Relaxed structures: F-43m HoAuSn(110) on F-43m ScPtSb(110)

1 cell of HoAuSn(110) on 1 of ScPtSb(110), with [1-10] along [1-10]; the film is strained by −4.5% and −4.5% in the plane and +3.9% along its normal. The learned potential PET-MAD placed the film on the substrate, for up to three pairs of terminations. DFT then relaxed up to 6 Å on each side of the interface, with the rest of the substrate held and the rest of the film rigid, and the same atoms of each slab alone.

The interface (10 Au, 10 Ho, 10 Pt, 10 Sb, 10 Sc and 10 Sn atoms), relaxed in r2SCAN+rVV10:
60
Lattice="4.482 0 0 0 6.3384 0 0 0 60.48" pbc="T T F"
Sb 2.244 6.236 7.79
Sc 2.244 3.084 8.069
Pt 0.001 1.497 8.152
Sb 0 3.183 10.221
Pt 2.238 4.739 10.218
Sc 0.001 6.318 10.202
Sb 2.241 0 12.454
Pt 0 1.585 12.454
Sc 2.241 3.169 12.454
Sc 0 0 14.695
Sb 0 3.169 14.695
Pt 2.241 4.754 14.695
Sb 2.241 0 16.936
Pt 0 1.585 16.936
Sc 2.241 3.169 16.936
Sc 0 0 19.177
Sb 0 3.169 19.177
Pt 2.241 4.754 19.177
Sb 2.241 0 21.418
Pt 0 1.585 21.418
Sc 2.241 3.169 21.418
Sb 4.48 3.17 23.653
Pt 2.238 4.753 23.653
Sc 4.48 6.335 23.653
Sb 2.236 0.001 25.889
Pt 4.477 1.577 25.887
Sc 2.236 3.165 25.884
Sb 4.475 3.178 28.105
Pt 2.234 4.771 28.114
Sc 4.476 6.324 28.145
Sn 2.233 6.283 30.427
Au 4.474 1.525 30.457
Ho 2.233 3.199 30.484
Ho 4.473 0.04 32.88
Sn 4.473 3.128 32.888
Au 2.232 4.73 32.882
Au 4.472 1.552 35.309
Ho 2.232 3.21 35.309
Sn 2.232 6.295 35.308
Ho 4.473 0.04 37.747
Sn 4.473 3.126 37.745
Au 2.231 4.721 37.747
Au 4.472 1.552 40.185
Ho 2.232 3.21 40.184
Sn 2.232 6.295 40.183
Ho 4.473 0.04 42.622
Sn 4.473 3.126 42.621
Au 2.231 4.721 42.622
Au 4.472 1.552 45.06
Ho 2.232 3.21 45.06
Sn 2.232 6.295 45.058
Ho 4.473 0.04 47.497
Sn 4.473 3.126 47.496
Au 2.231 4.721 47.498
Sn 2.231 6.325 49.945
Au 4.473 1.577 49.962
Ho 2.232 3.239 49.981
Ho 4.471 0.022 52.397
Au 2.231 4.577 52.442
Sn 4.471 3.047 52.642

The strained slab of F-43m HoAuSn(110) alone (10 Au, 10 Ho and 10 Sn atoms), relaxed in r2SCAN+rVV10:
30
Lattice="4.482 0 0 0 6.3384 0 0 0 35.84" pbc="T T F"
Sn 2.229 6.12 6.631
Au 4.47 1.349 6.996
Ho 2.229 3.09 7.031
Ho 4.469 0.041 9.386
Sn 4.47 3.126 9.387
Au 2.228 4.706 9.373
Au 4.469 1.542 11.826
Ho 2.228 3.2 11.826
Sn 2.228 6.286 11.824
Ho 4.469 0.031 14.263
Sn 4.469 3.117 14.262
Au 2.228 4.711 14.264
Au 4.469 1.542 16.701
Ho 2.228 3.2 16.701
Sn 2.228 6.286 16.7
Ho 4.469 0.031 19.139
Sn 4.469 3.117 19.137
Au 2.228 4.711 19.139
Au 4.469 1.542 21.576
Ho 2.228 3.2 21.576
Sn 2.228 6.286 21.575
Ho 4.469 0.031 24.014
Sn 4.469 3.117 24.013
Au 2.228 4.711 24.014
Au 4.469 1.567 26.478
Ho 2.229 3.23 26.497
Sn 2.227 6.315 26.461
Ho 4.468 0.012 28.914
Au 2.227 4.568 28.958
Sn 4.468 3.038 29.159
